Relaxed crystal structures

NaInGe2O6 (C2/c), relaxed in r2SCAN:
{"group": "C2/c", "cell": {"a": 10.257, "b": 9.156, "c": 5.604, "beta": 107.19}, "sites": [["Na", "4e", 0, 0.3041, 0.25], ["In", "4e", 0, 0.8994, 0.25], ["Ge", "8f", 0.2911, 0.0909, 0.246], ["O", "8f", 0.1124, 0.0831, 0.1435], ["O", "8f", 0.3573, 0.2613, 0.3355], ["O", "8f", 0.3597, 0.0208, 0.0141]]}

InAlTeO6 (P312), relaxed in r2SCAN:
{"group": "P312", "cell": {"a": 4.997, "c": 4.602}, "sites": [["In", "1a", 0, 0, 0], ["Al", "1d", "1/3", "2/3", 0.5], ["Te", "1f", "2/3", "1/3", 0.5], ["O", "6l", 0.358, -0.0031, 0.2743]]}

InAlTeO6 (P312), relaxed in LDA:
{"group": "P312", "cell": {"a": 4.971, "c": 4.534}, "sites": [["In", "1a", 0, 0, 0], ["Al", "1d", "1/3", "2/3", 0.5], ["Te", "1f", "2/3", "1/3", 0.5], ["O", "6l", 0.357, -0.0051, 0.2717]]}

InGeAsO6 (P312), relaxed in r2SCAN:
{"group": "P312", "cell": {"a": 4.868, "c": 4.601}, "sites": [["In", "1a", 0, 0, 0], ["Ge", "1d", "1/3", "2/3", 0.5], ["As", "1f", "2/3", "1/3", 0.5], ["O", "6l", 0.3688, 0.0076, 0.2785]]}

InSiAsO6 (P312), relaxed in r2SCAN:
{"group": "P312", "cell": {"a": 4.746, "c": 4.594}, "sites": [["In", "1a", 0, 0, 0], ["Si", "1d", "1/3", "2/3", 0.5], ["As", "1f", "2/3", "1/3", 0.5], ["O", "6l", 0.3659, -0.0068, 0.2842]]}

InGaTeO6 (P312), relaxed in r2SCAN:
{"group": "P312", "cell": {"a": 5.078, "c": 4.604}, "sites": [["In", "1a", 0, 0, 0], ["Ga", "1d", "1/3", "2/3", 0.5], ["Te", "1f", "2/3", "1/3", 0.5], ["O", "6l", 0.3597, 0.0068, 0.2705]]}

InTiAsO6 (P312), relaxed in r2SCAN:
{"group": "P312", "cell": {"a": 4.968, "c": 4.566}, "sites": [["In", "1a", 0, 0, 0], ["Ti", "1d", "1/3", "2/3", 0.5], ["As", "1f", "2/3", "1/3", 0.5], ["O", "6l", 0.3703, 0.0173, 0.2766]]}

InTiAsO6 (P-1), relaxed in r2SCAN:
{"group": "P-1", "cell": {"a": 5.025, "b": 6.444, "c": 7.759, "alpha": 78.34, "beta": 110.94, "gamma": 89.81}, "sites": [["In", "2i", 1.0038, 0.9251, 0.8077], ["Ti", "2i", 0.037, 0.4142, 0.8463], ["As", "2i", 0.3626, 0.2417, 0.5934], ["O", "2i", 0.2731, 0.9953, 0.6542], ["O", "2i", 0.2413, 0.4266, 0.6775], ["O", "2i", 0.725, 0.2328, 0.6731], ["O", "2i", 0.2244, 0.3079, 0.3519], ["O", "2i", 0.1948, 0.1481, 0.9825], ["O", "2i", 0.1977, 0.61, 0.9827]]}

InTiAsO6 (P-31c), relaxed in r2SCAN:
{"group": "P-31c", "cell": {"a": 4.971, "c": 9.11}, "sites": [["In", "2b", 0, 0, 0], ["Ti", "2c", "1/3", "2/3", 0.25], ["As", "2d", "2/3", "1/3", 0.25], ["O", "12i", 0.371, 0.0182, 0.138]]}
